Relaxed crystal structures

In17Al6SbO36 (P1), relaxed in r2SCAN:
{"group": "P1", "cell": {"a": 8.887, "b": 8.887, "c": 10.456, "alpha": 89.99, "beta": 89.96, "gamma": 119.93}, "sites": [["Sb", "1a", 0.7104, 0.5983, 0.54], ["In", "1a", 0.2901, 0.4021, 0.4603], ["In", "1a", 0.3972, 0.1057, 0.5403], ["In", "1a", 0.6014, 0.8923, 0.4594], ["In", "1a", 0.8917, 0.2889, 0.5408], ["In", "1a", 0.1118, 0.7092, 0.4595], ["In", "1a", 0.3762, 0.9348, 0.8736], ["In", "1a", 0.9615, 0.7351, 0.7957], ["In", "1a", 0.0656, 0.4405, 0.8736], ["In", "1a", 0.2675, 0.2259, 0.7933], ["In", "1a", 0.5573, 0.6256, 0.8744], ["In", "1a", 0.7752, 0.0413, 0.7936], ["In", "1a", 0.0415, 0.2665, 0.2063], ["In", "1a", 0.6237, 0.0642, 0.127], ["In", "1a", 0.7339, 0.7768, 0.2047], ["In", "1a", 0.9328, 0.5577, 0.1271], ["In", "1a", 0.2243, 0.9578, 0.2056], ["In", "1a", 0.442, 0.3759, 0.1277], ["Al", "1a", 0.0007, 0.0009, -0.0003], ["Al", "1a", 0.0037, 0.0053, 0.4974], ["Al", "1a", 0.6652, 0.3289, 0.3322], ["Al", "1a", 0.6667, 0.331, 0.8351], ["Al", "1a", 0.3303, 0.6674, 0.6679], ["Al", "1a", 0.3327, 0.6663, 0.1667], ["O", "1a", 0.0304, 0.2059, 0.4041], ["O", "1a", 0.9836, 0.8059, 0.5975], ["O", "1a", 0.8152, 0.8554, 0.393], ["O", "1a", 0.1986, 0.175, 0.5967], ["O", "1a", 0.1739, 0.9751, 0.4022], ["O", "1a", 0.8285, 0.0242, 0.5977], ["O", "1a", 0.3597, 0.851, 0.5557], ["O", "1a", 0.6405, 0.1498, 0.4459], ["O", "1a", 0.1464, 0.5111, 0.5577], ["O", "1a", 0.8507, 0.4849, 0.4452], ["O", "1a", 0.4785, 0.6398, 0.5538], ["O", "1a", 0.5056, 0.3521, 0.4448], ["O", "1a", 0.6938, 0.5297, 0.7349], ["O", "1a", 0.6413, 0.1349, 0.9307], ["O", "1a", 0.469, 0.1614, 0.7373], ["O", "1a", 0.8641, 0.5063, 0.9298], ["O", "1a", 0.8388, 0.307, 0.7376], ["O", "1a", 0.4958, 0.361, 0.93], ["O", "1a", 0.0264, 0.1821, 0.8869], ["O", "1a", 0.3074, 0.4846, 0.7802], ["O", "1a", 0.8173, 0.8422, 0.8866], ["O", "1a", 0.5161, 0.8232, 0.7796], ["O", "1a", 0.1577, 0.9754, 0.888], ["O", "1a", 0.1776, 0.6935, 0.7819], ["O", "1a", 0.3573, 0.8639, 0.0696], ["O", "1a", 0.3087, 0.4692, 0.2627], ["O", "1a", 0.1346, 0.4932, 0.07], ["O", "1a", 0.5286, 0.8382, 0.2629], ["O", "1a", 0.5067, 0.6422, 0.0702], ["O", "1a", 0.159, 0.6908, 0.263], ["O", "1a", 0.6933, 0.5165, 0.2229], ["O", "1a", 0.9739, 0.817, 0.1105], ["O", "1a", 0.4839, 0.1765, 0.2195], ["O", "1a", 0.1828, 0.1568, 0.1122], ["O", "1a", 0.8218, 0.3055, 0.2198], ["O", "1a", 0.8439, 0.0273, 0.1096]]}

In17Al6O33(BO3) (P1), relaxed in r2SCAN:
{"group": "P1", "cell": {"a": 8.728, "b": 8.852, "c": 10.401, "alpha": 90.13, "beta": 89.82, "gamma": 119.05}, "sites": [["B", "1a", 0.6834, 0.5495, 0.5707], ["In", "1a", 0.3057, 0.4052, 0.4611], ["In", "1a", 0.3992, 0.0922, 0.5378], ["In", "1a", 0.621, 0.8821, 0.4627], ["In", "1a", 0.8935, 0.2881, 0.5409], ["In", "1a", 0.0847, 0.7049, 0.4619], ["In", "1a", 0.3753, 0.9352, 0.8781], ["In", "1a", 0.9553, 0.7377, 0.7864], ["In", "1a", 0.0619, 0.4389, 0.8739], ["In", "1a", 0.2657, 0.2233, 0.7892], ["In", "1a", 0.5543, 0.625, 0.8698], ["In", "1a", 0.7736, 0.04, 0.7935], ["In", "1a", 0.0425, 0.2683, 0.2117], ["In", "1a", 0.6263, 0.0638, 0.1306], ["In", "1a", 0.7352, 0.7758, 0.2068], ["In", "1a", 0.9282, 0.5572, 0.1242], ["In", "1a", 0.2247, 0.9577, 0.2073], ["In", "1a", 0.4414, 0.3768, 0.1237], ["Al", "1a", 0.0021, 0.0023, 0], ["Al", "1a", 0.0112, 0.0072, 0.5003], ["Al", "1a", 0.653, 0.3309, 0.3362], ["Al", "1a", 0.6659, 0.3285, 0.8274], ["Al", "1a", 0.3168, 0.6698, 0.6737], ["Al", "1a", 0.3307, 0.6649, 0.1697], ["O", "1a", 0.0386, 0.2141, 0.4085], ["O", "1a", 1.0102, 0.8299, 0.6021], ["O", "1a", 0.8381, 0.8721, 0.3854], ["O", "1a", 0.203, 0.1801, 0.5972], ["O", "1a", 0.181, 0.9713, 0.4028], ["O", "1a", 0.8333, 0.0258, 0.6005], ["O", "1a", 0.3779, 0.8344, 0.5484], ["O", "1a", 0.6535, 0.1537, 0.4444], ["O", "1a", 0.1515, 0.5182, 0.5512], ["O", "1a", 0.7903, 0.5075, 0.4868], ["O", "1a", 0.568, 0.6116, 0.5372], ["O", "1a", 0.4686, 0.3076, 0.4241], ["O", "1a", 0.6929, 0.5255, 0.7057], ["O", "1a", 0.6421, 0.1347, 0.9308], ["O", "1a", 0.4716, 0.1533, 0.7338], ["O", "1a", 0.854, 0.5084, 0.9227], ["O", "1a", 0.8432, 0.3076, 0.7364], ["O", "1a", 0.4956, 0.3647, 0.9189], ["O", "1a", 0.0261, 0.1828, 0.8873], ["O", "1a", 0.306, 0.4863, 0.7693], ["O", "1a", 0.813, 0.8403, 0.8855], ["O", "1a", 0.5124, 0.8198, 0.776], ["O", "1a", 0.1577, 0.9771, 0.8872], ["O", "1a", 0.1721, 0.6938, 0.7858], ["O", "1a", 0.3553, 0.8598, 0.0728], ["O", "1a", 0.3093, 0.4725, 0.2623], ["O", "1a", 0.1316, 0.493, 0.0685], ["O", "1a", 0.5275, 0.8345, 0.2664], ["O", "1a", 0.505, 0.6405, 0.0668], ["O", "1a", 0.1458, 0.6836, 0.2674], ["O", "1a", 0.69, 0.5166, 0.2228], ["O", "1a", 0.9751, 0.8178, 0.1075], ["O", "1a", 0.4873, 0.1766, 0.2078], ["O", "1a", 0.1835, 0.1582, 0.1123], ["O", "1a", 0.8284, 0.3184, 0.2326], ["O", "1a", 0.8453, 0.0304, 0.1111]]}

LaIn17Al6O36 (P1), relaxed in r2SCAN:
{"group": "P1", "cell": {"a": 8.902, "b": 8.885, "c": 10.5, "alpha": 89.81, "beta": 89.93, "gamma": 119.86}, "sites": [["La", "1a", 0.7072, 0.5983, 0.5402], ["In", "1a", 0.2853, 0.3993, 0.4589], ["In", "1a", 0.3928, 0.105, 0.5401], ["In", "1a", 0.598, 0.8946, 0.458], ["In", "1a", 0.8904, 0.2885, 0.5406], ["In", "1a", 0.1119, 0.7084, 0.4589], ["In", "1a", 0.3764, 0.9354, 0.8723], ["In", "1a", 0.962, 0.7369, 0.7986], ["In", "1a", 0.0664, 0.4416, 0.875], ["In", "1a", 0.2676, 0.227, 0.7944], ["In", "1a", 0.5571, 0.6262, 0.8779], ["In", "1a", 0.7754, 0.043, 0.7933], ["In", "1a", 0.0405, 0.2662, 0.2061], ["In", "1a", 0.6232, 0.0624, 0.1238], ["In", "1a", 0.7347, 0.7769, 0.2054], ["In", "1a", 0.9341, 0.5576, 0.1297], ["In", "1a", 0.2248, 0.9577, 0.2051], ["In", "1a", 0.4407, 0.3746, 0.1301], ["Al", "1a", 0.0005, 0.0017, 0.0005], ["Al", "1a", 0.0044, 0.0052, 0.4986], ["Al", "1a", 0.6639, 0.3242, 0.3295], ["Al", "1a", 0.6667, 0.3343, 0.8397], ["Al", "1a", 0.3288, 0.6672, 0.6676], ["Al", "1a", 0.3331, 0.6661, 0.1664], ["O", "1a", 0.0259, 0.2024, 0.4037], ["O", "1a", 0.9948, 0.814, 0.5999], ["O", "1a", 0.8104, 0.8466, 0.398], ["O", "1a", 0.1979, 0.1779, 0.5966], ["O", "1a", 0.1711, 0.9743, 0.4008], ["O", "1a", 0.8261, 0.0213, 0.5977], ["O", "1a", 0.358, 0.8522, 0.5557], ["O", "1a", 0.6388, 0.1492, 0.4466], ["O", "1a", 0.1444, 0.51, 0.5589], ["O", "1a", 0.856, 0.4791, 0.4344], ["O", "1a", 0.4722, 0.6405, 0.5494], ["O", "1a", 0.4962, 0.3422, 0.4356], ["O", "1a", 0.6948, 0.5357, 0.7531], ["O", "1a", 0.6403, 0.1335, 0.9288], ["O", "1a", 0.469, 0.1659, 0.7364], ["O", "1a", 0.8671, 0.5033, 0.9348], ["O", "1a", 0.8377, 0.3093, 0.737], ["O", "1a", 0.4902, 0.3551, 0.9349], ["O", "1a", 0.0268, 0.1838, 0.8872], ["O", "1a", 0.3087, 0.486, 0.7805], ["O", "1a", 0.8184, 0.8467, 0.8891], ["O", "1a", 0.5162, 0.8232, 0.7781], ["O", "1a", 0.1579, 0.976, 0.8895], ["O", "1a", 0.1777, 0.6941, 0.7827], ["O", "1a", 0.3582, 0.8629, 0.0682], ["O", "1a", 0.307, 0.4685, 0.2631], ["O", "1a", 0.1367, 0.4936, 0.0711], ["O", "1a", 0.5302, 0.8382, 0.2626], ["O", "1a", 0.5076, 0.6423, 0.0721], ["O", "1a", 0.1622, 0.6929, 0.2628], ["O", "1a", 0.6925, 0.5162, 0.2246], ["O", "1a", 0.9737, 0.8165, 0.1119], ["O", "1a", 0.4842, 0.1734, 0.2165], ["O", "1a", 0.1811, 0.1561, 0.1137], ["O", "1a", 0.8191, 0.3015, 0.2157], ["O", "1a", 0.8439, 0.0264, 0.1109]]}

BiIn17Al6O36 (P1), relaxed in r2SCAN:
{"group": "P1", "cell": {"a": 8.891, "b": 8.88, "c": 10.492, "alpha": 89.88, "beta": 89.94, "gamma": 119.92}, "sites": [["Bi", "1a", 0.7086, 0.5987, 0.5396], ["In", "1a", 0.2868, 0.4002, 0.4588], ["In", "1a", 0.3951, 0.1062, 0.54], ["In", "1a", 0.5988, 0.8942, 0.4581], ["In", "1a", 0.8907, 0.2893, 0.5404], ["In", "1a", 0.1118, 0.7091, 0.4587], ["In", "1a", 0.3762, 0.9348, 0.8725], ["In", "1a", 0.9612, 0.7357, 0.7975], ["In", "1a", 0.0662, 0.4412, 0.8741], ["In", "1a", 0.2676, 0.2263, 0.7937], ["In", "1a", 0.5571, 0.6257, 0.876], ["In", "1a", 0.7755, 0.0422, 0.7929], ["In", "1a", 0.0408, 0.2662, 0.2059], ["In", "1a", 0.6234, 0.0632, 0.1245], ["In", "1a", 0.7337, 0.776, 0.2048], ["In", "1a", 0.9339, 0.5577, 0.1282], ["In", "1a", 0.2245, 0.9577, 0.2052], ["In", "1a", 0.4409, 0.3748, 0.1285], ["Al", "1a", 0.0004, 0.0012, 0], ["Al", "1a", 0.0034, 0.0046, 0.4986], ["Al", "1a", 0.6645, 0.3268, 0.3297], ["Al", "1a", 0.6666, 0.3327, 0.8375], ["Al", "1a", 0.3298, 0.6673, 0.6675], ["Al", "1a", 0.3329, 0.6662, 0.166], ["O", "1a", 0.0263, 0.202, 0.4033], ["O", "1a", 0.9894, 0.8109, 0.5994], ["O", "1a", 0.8096, 0.8448, 0.3976], ["O", "1a", 0.1981, 0.1767, 0.5964], ["O", "1a", 0.1716, 0.9743, 0.4013], ["O", "1a", 0.8268, 0.0233, 0.597], ["O", "1a", 0.3584, 0.8518, 0.5555], ["O", "1a", 0.6392, 0.1501, 0.4459], ["O", "1a", 0.1459, 0.5105, 0.5577], ["O", "1a", 0.8556, 0.4822, 0.4364], ["O", "1a", 0.4758, 0.6411, 0.5499], ["O", "1a", 0.499, 0.3465, 0.4373], ["O", "1a", 0.6944, 0.5338, 0.7476], ["O", "1a", 0.6408, 0.1337, 0.929], ["O", "1a", 0.469, 0.1639, 0.7364], ["O", "1a", 0.866, 0.5042, 0.9327], ["O", "1a", 0.8383, 0.3086, 0.7369], ["O", "1a", 0.4917, 0.3565, 0.9328], ["O", "1a", 0.0267, 0.1832, 0.8869], ["O", "1a", 0.3083, 0.4853, 0.7796], ["O", "1a", 0.8178, 0.8452, 0.8883], ["O", "1a", 0.5162, 0.8231, 0.7781], ["O", "1a", 0.1576, 0.9754, 0.8887], ["O", "1a", 0.1775, 0.6937, 0.7817], ["O", "1a", 0.3579, 0.8632, 0.0683], ["O", "1a", 0.3072, 0.4687, 0.2625], ["O", "1a", 0.136, 0.4935, 0.0702], ["O", "1a", 0.53, 0.8384, 0.2623], ["O", "1a", 0.5069, 0.6421, 0.0708], ["O", "1a", 0.1614, 0.6924, 0.2625], ["O", "1a", 0.6926, 0.5159, 0.2224], ["O", "1a", 0.9737, 0.8166, 0.1113], ["O", "1a", 0.4839, 0.1743, 0.2173], ["O", "1a", 0.1815, 0.1561, 0.1128], ["O", "1a", 0.8201, 0.3029, 0.2169], ["O", "1a", 0.8438, 0.0264, 0.1107]]}

In17GaAl6O36 (P1), relaxed in r2SCAN:
{"group": "P1", "cell": {"a": 8.813, "b": 8.829, "c": 10.428, "alpha": 90.11, "beta": 90.03, "gamma": 120.06}, "sites": [["Ga", "1a", 0.7082, 0.5972, 0.5431], ["In", "1a", 0.2954, 0.4, 0.4612], ["In", "1a", 0.4028, 0.1096, 0.5398], ["In", "1a", 0.6022, 0.8885, 0.4617], ["In", "1a", 0.8921, 0.2922, 0.5394], ["In", "1a", 0.1053, 0.7084, 0.4613], ["In", "1a", 0.3751, 0.933, 0.8741], ["In", "1a", 0.9558, 0.7317, 0.7902], ["In", "1a", 0.0665, 0.4425, 0.8724], ["In", "1a", 0.2665, 0.2237, 0.7929], ["In", "1a", 0.5587, 0.6242, 0.8709], ["In", "1a", 0.7751, 0.0423, 0.7938], ["In", "1a", 0.0431, 0.2676, 0.2073], ["In", "1a", 0.6251, 0.0689, 0.1292], ["In", "1a", 0.7325, 0.7747, 0.2084], ["In", "1a", 0.9331, 0.5584, 0.1253], ["In", "1a", 0.2246, 0.9578, 0.2079], ["In", "1a", 0.4426, 0.3763, 0.1251], ["Al", "1a", -0.0003, -0.0007, 0], ["Al", "1a", -0.0037, -0.0042, 0.5007], ["Al", "1a", 0.668, 0.3391, 0.3366], ["Al", "1a", 0.6668, 0.3333, 0.8297], ["Al", "1a", 0.3361, 0.6665, 0.6659], ["Al", "1a", 0.3335, 0.6671, 0.1674], ["O", "1a", 0.0242, 0.1949, 0.403], ["O", "1a", 0.9607, 0.7944, 0.5953], ["O", "1a", 0.7974, 0.8148, 0.4063], ["O", "1a", 0.1972, 0.1698, 0.5971], ["O", "1a", 0.1731, 0.9746, 0.4049], ["O", "1a", 0.8272, 0.0262, 0.5969], ["O", "1a", 0.361, 0.8473, 0.5535], ["O", "1a", 0.6412, 0.1514, 0.4452], ["O", "1a", 0.1537, 0.5103, 0.5521], ["O", "1a", 0.843, 0.4964, 0.4545], ["O", "1a", 0.5028, 0.6398, 0.5583], ["O", "1a", 0.5197, 0.3708, 0.453], ["O", "1a", 0.6894, 0.5287, 0.7243], ["O", "1a", 0.643, 0.1374, 0.9315], ["O", "1a", 0.4691, 0.1573, 0.7364], ["O", "1a", 0.8626, 0.5087, 0.9274], ["O", "1a", 0.8409, 0.3087, 0.7361], ["O", "1a", 0.4957, 0.3603, 0.9272], ["O", "1a", 0.0264, 0.1827, 0.8884], ["O", "1a", 0.306, 0.4829, 0.7777], ["O", "1a", 0.8166, 0.8423, 0.8871], ["O", "1a", 0.5161, 0.8232, 0.7794], ["O", "1a", 0.1556, 0.9726, 0.8872], ["O", "1a", 0.1766, 0.6929, 0.7765], ["O", "1a", 0.3577, 0.8653, 0.0711], ["O", "1a", 0.31, 0.4694, 0.2643], ["O", "1a", 0.135, 0.4937, 0.0693], ["O", "1a", 0.5312, 0.8408, 0.2646], ["O", "1a", 0.5059, 0.6422, 0.0689], ["O", "1a", 0.1585, 0.69, 0.2645], ["O", "1a", 0.6933, 0.5162, 0.2202], ["O", "1a", 0.9733, 0.8176, 0.1125], ["O", "1a", 0.4834, 0.1793, 0.2246], ["O", "1a", 0.1838, 0.1567, 0.1116], ["O", "1a", 0.8253, 0.3106, 0.2251], ["O", "1a", 0.8434, 0.0268, 0.1131]]}

YIn17Al6O36 (P1), relaxed in r2SCAN:
{"group": "P1", "cell": {"a": 8.873, "b": 8.864, "c": 10.465, "alpha": 89.94, "beta": 89.98, "gamma": 119.95}, "sites": [["Y", "1a", 0.7092, 0.602, 0.5386], ["In", "1a", 0.2888, 0.3992, 0.46], ["In", "1a", 0.3969, 0.1071, 0.5398], ["In", "1a", 0.5989, 0.8927, 0.4594], ["In", "1a", 0.8912, 0.2898, 0.5401], ["In", "1a", 0.11, 0.7083, 0.4596], ["In", "1a", 0.3761, 0.9345, 0.8727], ["In", "1a", 0.9599, 0.7346, 0.7951], ["In", "1a", 0.0664, 0.4418, 0.8738], ["In", "1a", 0.2673, 0.2257, 0.7938], ["In", "1a", 0.5581, 0.6249, 0.8747], ["In", "1a", 0.7752, 0.0425, 0.7936], ["In", "1a", 0.0418, 0.2669, 0.2063], ["In", "1a", 0.6241, 0.0653, 0.1256], ["In", "1a", 0.734, 0.7767, 0.2058], ["In", "1a", 0.9337, 0.558, 0.1279], ["In", "1a", 0.225, 0.958, 0.2058], ["In", "1a", 0.4418, 0.3755, 0.1283], ["Al", "1a", 0.0004, 0.0007, 0], ["Al", "1a", 0.0022, 0.002, 0.4991], ["Al", "1a", 0.6658, 0.3296, 0.3326], ["Al", "1a", 0.6669, 0.3344, 0.8353], ["Al", "1a", 0.3316, 0.6666, 0.6667], ["Al", "1a", 0.3334, 0.6665, 0.1665], ["O", "1a", 0.0253, 0.1997, 0.4033], ["O", "1a", 0.9835, 0.8066, 0.5975], ["O", "1a", 0.8061, 0.8353, 0.4011], ["O", "1a", 0.1977, 0.1749, 0.5968], ["O", "1a", 0.1727, 0.9752, 0.4019], ["O", "1a", 0.8262, 0.0223, 0.5973], ["O", "1a", 0.359, 0.8506, 0.5549], ["O", "1a", 0.6397, 0.1497, 0.446], ["O", "1a", 0.1479, 0.5099, 0.5561], ["O", "1a", 0.8512, 0.485, 0.4422], ["O", "1a", 0.4825, 0.6398, 0.5534], ["O", "1a", 0.5061, 0.3537, 0.4432], ["O", "1a", 0.6926, 0.5325, 0.7411], ["O", "1a", 0.6415, 0.1353, 0.9297], ["O", "1a", 0.4689, 0.1623, 0.7365], ["O", "1a", 0.8657, 0.5058, 0.9317], ["O", "1a", 0.8391, 0.3087, 0.7367], ["O", "1a", 0.4928, 0.3574, 0.932], ["O", "1a", 0.0266, 0.1831, 0.8875], ["O", "1a", 0.3075, 0.4845, 0.7797], ["O", "1a", 0.8178, 0.8444, 0.888], ["O", "1a", 0.5163, 0.823, 0.7787], ["O", "1a", 0.1572, 0.9745, 0.8884], ["O", "1a", 0.1775, 0.6935, 0.7802], ["O", "1a", 0.3583, 0.864, 0.0692], ["O", "1a", 0.3084, 0.4689, 0.2636], ["O", "1a", 0.1361, 0.4936, 0.0703], ["O", "1a", 0.5308, 0.8392, 0.2632], ["O", "1a", 0.5071, 0.6423, 0.0706], ["O", "1a", 0.1609, 0.6918, 0.2632], ["O", "1a", 0.6931, 0.5168, 0.2234], ["O", "1a", 0.9736, 0.8171, 0.112], ["O", "1a", 0.4842, 0.176, 0.2196], ["O", "1a", 0.1824, 0.1565, 0.1127], ["O", "1a", 0.8216, 0.305, 0.2191], ["O", "1a", 0.8439, 0.0268, 0.1114]]}

LuIn17Al6O36 (P1), relaxed in r2SCAN:
{"group": "P1", "cell": {"a": 8.874, "b": 8.868, "c": 10.472, "alpha": 89.96, "beta": 90, "gamma": 119.97}, "sites": [["Lu", "1a", 0.7092, 0.6018, 0.5387], ["In", "1a", 0.2896, 0.3991, 0.4601], ["In", "1a", 0.3979, 0.1075, 0.5398], ["In", "1a", 0.599, 0.8921, 0.4598], ["In", "1a", 0.8912, 0.2901, 0.5399], ["In", "1a", 0.1092, 0.7082, 0.4597], ["In", "1a", 0.3758, 0.934, 0.8729], ["In", "1a", 0.9593, 0.7341, 0.7942], ["In", "1a", 0.0663, 0.4417, 0.8735], ["In", "1a", 0.2671, 0.2252, 0.7936], ["In", "1a", 0.5581, 0.6246, 0.874], ["In", "1a", 0.775, 0.0423, 0.7936], ["In", "1a", 0.0419, 0.2669, 0.2064], ["In", "1a", 0.6243, 0.0658, 0.126], ["In", "1a", 0.7337, 0.7762, 0.2063], ["In", "1a", 0.9335, 0.558, 0.1274], ["In", "1a", 0.2249, 0.9579, 0.2061], ["In", "1a", 0.4419, 0.3755, 0.1276], ["Al", "1a", 0.0002, 0.0003, 0], ["Al", "1a", 0.0012, 0.0009, 0.4994], ["Al", "1a", 0.6661, 0.331, 0.3331], ["Al", "1a", 0.6668, 0.3343, 0.8342], ["Al", "1a", 0.3322, 0.6664, 0.6665], ["Al", "1a", 0.3333, 0.6665, 0.1666], ["O", "1a", 0.025, 0.1987, 0.4033], ["O", "1a", 0.98, 0.8045, 0.597], ["O", "1a", 0.8042, 0.8314, 0.4024], ["O", "1a", 0.1977, 0.174, 0.5967], ["O", "1a", 0.1727, 0.975, 0.4023], ["O", "1a", 0.8263, 0.023, 0.5971], ["O", "1a", 0.3592, 0.85, 0.5546], ["O", "1a", 0.6397, 0.1498, 0.4459], ["O", "1a", 0.1487, 0.5099, 0.5553], ["O", "1a", 0.8497, 0.4864, 0.444], ["O", "1a", 0.4851, 0.6396, 0.5543], ["O", "1a", 0.5086, 0.3565, 0.4448], ["O", "1a", 0.6922, 0.5319, 0.7381], ["O", "1a", 0.6415, 0.1354, 0.9298], ["O", "1a", 0.4686, 0.1614, 0.7365], ["O", "1a", 0.8653, 0.5062, 0.9308], ["O", "1a", 0.8393, 0.3084, 0.7366], ["O", "1a", 0.4933, 0.358, 0.9311], ["O", "1a", 0.0264, 0.1828, 0.8876], ["O", "1a", 0.3071, 0.4841, 0.7794], ["O", "1a", 0.8176, 0.8439, 0.8878], ["O", "1a", 0.5161, 0.8229, 0.7788], ["O", "1a", 0.1568, 0.9741, 0.8882], ["O", "1a", 0.1773, 0.6933, 0.7796], ["O", "1a", 0.3583, 0.8643, 0.0696], ["O", "1a", 0.3084, 0.4687, 0.2636], ["O", "1a", 0.1357, 0.4936, 0.0701], ["O", "1a", 0.531, 0.8393, 0.2634], ["O", "1a", 0.5067, 0.642, 0.0703], ["O", "1a", 0.1606, 0.6916, 0.2633], ["O", "1a", 0.6931, 0.5165, 0.2226], ["O", "1a", 0.9735, 0.8171, 0.1122], ["O", "1a", 0.4841, 0.1765, 0.2202], ["O", "1a", 0.1825, 0.1564, 0.1125], ["O", "1a", 0.8221, 0.3057, 0.2199], ["O", "1a", 0.8437, 0.0266, 0.1118]]}

ScIn17Al6O36 (P1), relaxed in r2SCAN:
{"group": "P1", "cell": {"a": 8.841, "b": 8.842, "c": 10.436, "alpha": 90.01, "beta": 90.03, "gamma": 120.02}, "sites": [["Sc", "1a", 0.7088, 0.6012, 0.5399], ["In", "1a", 0.2921, 0.3991, 0.4607], ["In", "1a", 0.4001, 0.1085, 0.5394], ["In", "1a", 0.6002, 0.8905, 0.461], ["In", "1a", 0.8915, 0.2911, 0.5393], ["In", "1a", 0.107, 0.7081, 0.4603], ["In", "1a", 0.3756, 0.9336, 0.8732], ["In", "1a", 0.9578, 0.7329, 0.7919], ["In", "1a", 0.0663, 0.442, 0.8727], ["In", "1a", 0.2668, 0.2245, 0.7932], ["In", "1a", 0.5585, 0.6244, 0.8722], ["In", "1a", 0.7749, 0.0424, 0.7937], ["In", "1a", 0.0424, 0.2672, 0.2066], ["In", "1a", 0.6247, 0.0674, 0.1276], ["In", "1a", 0.7331, 0.7755, 0.2074], ["In", "1a", 0.9332, 0.5582, 0.1262], ["In", "1a", 0.2249, 0.9579, 0.2066], ["In", "1a", 0.4423, 0.376, 0.1263], ["Al", "1a", -0.0001, -0.0003, -0.0002], ["Al", "1a", -0.0013, -0.0019, 0.4999], ["Al", "1a", 0.6671, 0.335, 0.335], ["Al", "1a", 0.6668, 0.3342, 0.8317], ["Al", "1a", 0.334, 0.6662, 0.6658], ["Al", "1a", 0.3334, 0.6667, 0.1668], ["O", "1a", 0.0242, 0.1965, 0.4029], ["O", "1a", 0.9711, 0.7993, 0.5957], ["O", "1a", 0.8007, 0.8229, 0.405], ["O", "1a", 0.1972, 0.1719, 0.5967], ["O", "1a", 0.1728, 0.975, 0.4032], ["O", "1a", 0.8265, 0.0241, 0.597], ["O", "1a", 0.3597, 0.8487, 0.5539], ["O", "1a", 0.6403, 0.1505, 0.4455], ["O", "1a", 0.1507, 0.5097, 0.5535], ["O", "1a", 0.8459, 0.491, 0.4492], ["O", "1a", 0.4928, 0.6391, 0.5567], ["O", "1a", 0.5146, 0.3639, 0.4491], ["O", "1a", 0.6905, 0.5304, 0.7303], ["O", "1a", 0.6424, 0.1367, 0.9306], ["O", "1a", 0.469, 0.1595, 0.7362], ["O", "1a", 0.8639, 0.5078, 0.9288], ["O", "1a", 0.8401, 0.3088, 0.7361], ["O", "1a", 0.4946, 0.3591, 0.9291], ["O", "1a", 0.0262, 0.1826, 0.8878], ["O", "1a", 0.3065, 0.4834, 0.7785], ["O", "1a", 0.8172, 0.8428, 0.8871], ["O", "1a", 0.5161, 0.8231, 0.7789], ["O", "1a", 0.1564, 0.9734, 0.8876], ["O", "1a", 0.177, 0.693, 0.7778], ["O", "1a", 0.3579, 0.8647, 0.0702], ["O", "1a", 0.3093, 0.469, 0.264], ["O", "1a", 0.1353, 0.4935, 0.0695], ["O", "1a", 0.5311, 0.84, 0.2641], ["O", "1a", 0.5064, 0.6423, 0.0694], ["O", "1a", 0.1594, 0.6905, 0.2637], ["O", "1a", 0.6932, 0.5165, 0.2214], ["O", "1a", 0.9734, 0.8173, 0.1123], ["O", "1a", 0.4838, 0.1779, 0.2224], ["O", "1a", 0.1832, 0.1567, 0.1117], ["O", "1a", 0.8236, 0.3081, 0.2223], ["O", "1a", 0.8434, 0.0265, 0.1122]]}
